Relaxed crystal structures

Sm3NbO7 (C2221), relaxed in r2SCAN:
{"group": "C222_1", "cell": {"a": 10.703, "b": 7.675, "c": 7.571}, "sites": [["Sm", "4b", 0, 0.5363, 0.25], ["Sm", "8c", 0.2306, 0.232, 0.01], ["Nb", "4b", 0, 0.0023, 0.25], ["O", "8c", 0.1264, 0.1742, 0.2934], ["O", "8c", 0.1217, 0.7976, 0.2719], ["O", "4a", 0.1294, 0.5, 0], ["O", "4a", 0.1378, 0.5, 0.5], ["O", "4a", 0.0642, 0, 0]]}

Sm4O4S3 (Amm2), relaxed in r2SCAN:
{"group": "Amm2", "cell": {"a": 8.282, "b": 3.878, "c": 12.412}, "sites": [["Sm", "2a", 0, 0, 0], ["Sm", "2b", 0.5, 0, 0.0182], ["Sm", "4c", 0.2351, 0, 0.6906], ["O", "2a", 0, 0, 0.5929], ["O", "2b", 0.5, 0, 0.621], ["O", "4c", 0.244, 0, 0.0888], ["S", "2a", 0, 0, 0.3167], ["S", "4c", 0.3702, 0, 0.3549]]}

Sm3NbO7 (Ama2), relaxed in r2SCAN:
{"group": "Ama2", "cell": {"a": 7.599, "b": 10.695, "c": 7.619}, "sites": [["Sm", "4a", 0, 0, 0.536], ["Sm", "4b", 0.25, 0.7704, 0.2417], ["Sm", "4b", 0.25, 0.7672, 0.7781], ["Nb", "4a", 0, 0, 0.0109], ["O", "8c", 0.0333, 0.1254, 0.1905], ["O", "8c", 0.0294, 0.1218, 0.8089], ["O", "4b", 0.25, 0.8702, 0.51], ["O", "4b", 0.25, 0.1364, 0.5097], ["O", "4b", 0.25, 0.9373, 1.0071]]}

Sm3TaO7 (Ama2), relaxed in r2SCAN:
{"group": "Ama2", "cell": {"a": 7.595, "b": 10.704, "c": 7.614}, "sites": [["Sm", "4a", 0, 0, 0.533], ["Sm", "4b", 0.25, 0.7705, 0.2411], ["Sm", "4b", 0.25, 0.766, 0.7764], ["Ta", "4a", 0, 0, 0.0088], ["O", "8c", 0.0323, 0.1254, 0.1909], ["O", "8c", 0.0297, 0.1218, 0.8092], ["O", "4b", 0.25, 0.8703, 0.5095], ["O", "4b", 0.25, 0.1364, 0.5094], ["O", "4b", 0.25, 0.9394, 0.0059]]}

Sm3TaO7 (Ama2), relaxed in PBEsol:
{"group": "Ama2", "cell": {"a": 7.561, "b": 10.645, "c": 7.574}, "sites": [["Sm", "4a", 0, 0, 0.528], ["Sm", "4b", 0.25, 0.7711, 0.2347], ["Sm", "4b", 0.25, 0.7667, 0.7711], ["Ta", "4a", 0, 0, 0.0029], ["O", "8c", 0.0327, 0.1259, 0.1858], ["O", "8c", 0.03, 0.1219, 0.802], ["O", "4b", 0.25, 0.8703, 0.5037], ["O", "4b", 0.25, 0.1359, 0.5036], ["O", "4b", 0.25, 0.9377, 0]]}

Sm3BiO7 (Cmcm), relaxed in r2SCAN:
{"group": "Cmcm", "cell": {"a": 7.66, "b": 10.857, "c": 7.763}, "sites": [["Sm", "4a", 0, 0, 0], ["Sm", "8g", 0.2338, 0.2656, 0.25], ["Bi", "4b", 0, 0.5, 0], ["O", "4c", 0, 0.1355, 0.25], ["O", "4c", 0, 0.4219, 0.25], ["O", "4c", 0, 0.8696, 0.25], ["O", "16h", 0.2037, 0.3749, 0.529]]}

Sm3TaO7 (Amm2), relaxed in PBEsol:
{"group": "Amm2", "cell": {"a": 7.506, "b": 10.719, "c": 7.531}, "sites": [["Sm", "4c", 0.2532, 0, 0.025], ["Sm", "4d", 0, 0.2295, 0.2797], ["Sm", "4e", 0.5, 0.2244, 0.693], ["Ta", "4c", 0.2479, 0, 0.4846], ["O", "8f", 0.2868, 0.1254, 0.2857], ["O", "8f", 0.2092, 0.134, 0.6513], ["O", "4d", 0, 0.1309, 0.0083], ["O", "4e", 0.5, 0.1336, 0.9633], ["O", "2a", 0, 0, 0.3965], ["O", "2b", 0.5, 0, 0.5562]]}

Sm3SbO7 (Amm2), relaxed in r2SCAN:
{"group": "Amm2", "cell": {"a": 7.561, "b": 10.745, "c": 7.536}, "sites": [["Sm", "4c", 0.2516, 0, 0.018], ["Sm", "4d", 0, 0.2319, 0.2825], ["Sm", "4e", 0.5, 0.2242, 0.7039], ["Sb", "4c", 0.2488, 0, 0.4898], ["O", "8f", 0.2843, 0.1254, 0.2989], ["O", "8f", 0.2145, 0.1301, 0.6692], ["O", "4d", 0, 0.1316, 0.0145], ["O", "4e", 0.5, 0.1336, 0.9751], ["O", "2a", 0, 0, 0.4042], ["O", "2b", 0.5, 0, 0.5705]]}

Sm3SbO7 (Cmcm), relaxed in r2SCAN:
{"group": "Cmcm", "cell": {"a": 10.761, "b": 7.468, "c": 7.577}, "sites": [["Sm", "4a", 0, 0, 0], ["Sm", "8g", 0.2277, 0.2905, 0.25], ["Sb", "4b", 0, 0.5, 0], ["O", "16h", 0.127, 0.3121, 0.9656], ["O", "8g", 0.1321, 0.0201, 0.25], ["O", "4c", 0, 0.4177, 0.25]]}

Sm3SbO7 (Amm2), relaxed in r2SCANh:
{"group": "Amm2", "cell": {"a": 7.543, "b": 10.724, "c": 7.522}, "sites": [["Sm", "4c", 0.2516, 0, 0.018], ["Sm", "4d", 0, 0.2321, 0.2824], ["Sm", "4e", 0.5, 0.2244, 0.7037], ["Sb", "4c", 0.2488, 0, 0.4897], ["O", "8f", 0.2842, 0.1252, 0.2993], ["O", "8f", 0.2146, 0.1298, 0.6686], ["O", "4d", 0, 0.1316, 0.0144], ["O", "4e", 0.5, 0.1336, 0.9748], ["O", "2a", 0, 0, 0.4054], ["O", "2b", 0.5, 0, 0.5692]]}

Sm3BiO7 (Amm2), relaxed in r2SCAN:
{"group": "Amm2", "cell": {"a": 7.732, "b": 10.827, "c": 7.634}, "sites": [["Sm", "4c", 0.251, 0, 0.019], ["Sm", "4d", 0, 0.2305, 0.2857], ["Sm", "4e", 0.5, 0.2259, 0.7165], ["Bi", "4c", 0.2491, 0, 0.4989], ["O", "8f", 0.2846, 0.1287, 0.2979], ["O", "8f", 0.2146, 0.1335, 0.6888], ["O", "4d", 0, 0.1328, 0.0194], ["O", "4e", 0.5, 0.1343, 0.984], ["O", "2a", 0, 0, 0.3956], ["O", "2b", 0.5, 0, 0.598]]}
